Relaxed structures: Fm-3m Al(111) on P63/mmc BaAgSb(0001)

6 cells of Al(111) on 2 of BaAgSb(0001), with [1-21] along [2-1-10]; the film is strained by −0.6% and −0.6% in the plane and +0.6% along its normal. The learned potential PET-MAD placed the film on the substrate, for up to three pairs of terminations. DFT then relaxed up to 6 Å on each side of the interface, with the rest of the substrate held and the rest of the film rigid, and the same atoms of each slab alone.

The interface (Ag10Al36Ba10Sb10), relaxed in r2SCAN+rVV10:
66
Lattice="-2.422 4.1951 0 -7.2661 -4.1951 0 0 0 50.4" pbc="T T F"
Ba -0.118 -0.065 6.677
Ag -4.78 -2.76 8.503
Sb -7.265 -1.396 8.463
Sb -2.412 -1.391 8.703
Ag -2.467 1.372 8.744
Ba -7.244 -4.181 10.923
Ba -4.873 -0.014 10.869
Sb -4.844 -2.797 13.21
Ag -7.266 -1.398 13.21
Ag -2.422 -1.398 13.21
Sb -2.422 1.398 13.21
Ba -4.844 0 15.512
Ba 0 0 15.512
Ag -4.844 -2.797 17.814
Sb -7.266 -1.398 17.814
Sb -2.422 -1.398 17.814
Ag -2.422 1.398 17.814
Ba -4.844 0 20.116
Ba 0 0 20.116
Sb -4.844 -2.797 22.419
Ag -7.266 -1.398 22.419
Ag -2.422 -1.398 22.419
Sb -2.422 1.398 22.419
Ba -4.829 0.01 24.713
Ba -0.02 -0.01 24.769
Ag -4.868 -2.808 26.972
Sb -7.273 -1.401 26.975
Sb -2.409 -1.387 27.075
Ag -2.38 1.426 27.159
Ba -4.912 -0.035 29.117
Al -5.8 -3.23 32.079
Al -8.218 -1.841 32.082
Al -3.379 -1.838 32.114
Al -0.952 -0.438 32.092
Al -3.364 0.968 32.181
Al -5.829 -0.447 32.312
Al -6.64 -1.832 34.535
Al -9.045 -0.421 34.502
Al -6.637 0.998 34.525
Al -1.771 0.982 34.508
Al -4.195 2.388 34.507
Al -4.187 -0.416 34.555
Al -7.448 -3.182 36.828
Al -5.026 -1.784 36.828
Al -7.448 -0.386 36.828
Al -2.604 -0.386 36.828
Al -5.026 1.013 36.828
Al -2.604 2.411 36.828
Al -5.833 -3.183 39.139
Al -8.255 -1.784 39.139
Al -3.411 -1.784 39.139
Al -5.833 -0.386 39.139
Al -0.989 -0.386 39.139
Al -3.411 1.013 39.139
Al -6.635 -1.789 41.445
Al -9.057 -0.39 41.445
Al -4.213 -0.39 41.445
Al -6.635 1.008 41.445
Al -1.791 1.008 41.445
Al -4.213 2.406 41.445
Al -7.442 -3.193 43.771
Al -5.019 -1.795 43.771
Al -7.442 -0.396 43.771
Al -2.597 -0.396 43.771
Al -5.019 1.002 43.771
Al -2.597 2.401 43.771

The strained slab of Fm-3m Al(111) alone (Al36), relaxed in r2SCAN+rVV10:
36
Lattice="-2.422 4.1951 0 -7.2661 -4.1951 0 0 0 25.6" pbc="T T F"
Al -5.798 -3.234 6.97
Al -8.22 -1.835 6.97
Al -3.375 -1.835 6.97
Al -5.798 -0.437 6.97
Al -0.953 -0.437 6.97
Al -3.375 0.961 6.97
Al -6.61 -1.827 9.346
Al -9.032 -0.429 9.346
Al -4.188 -0.429 9.346
Al -6.61 0.969 9.346
Al -1.766 0.969 9.346
Al -4.188 2.368 9.346
Al -7.423 -3.215 11.645
Al -5.001 -1.817 11.645
Al -7.423 -0.418 11.645
Al -2.579 -0.418 11.645
Al -5.001 0.98 11.645
Al -2.579 2.378 11.645
Al -5.808 -3.215 13.955
Al -8.23 -1.817 13.955
Al -3.386 -1.816 13.955
Al -5.808 -0.418 13.955
Al -0.964 -0.418 13.955
Al -3.386 0.98 13.955
Al -6.611 -1.821 16.261
Al -9.033 -0.423 16.261
Al -4.189 -0.423 16.261
Al -6.611 0.976 16.261
Al -1.766 0.976 16.261
Al -4.189 2.374 16.261
Al -7.417 -3.225 18.588
Al -4.995 -1.827 18.588
Al -7.417 -0.429 18.588
Al -2.573 -0.429 18.588
Al -4.995 0.97 18.588
Al -2.573 2.368 18.588
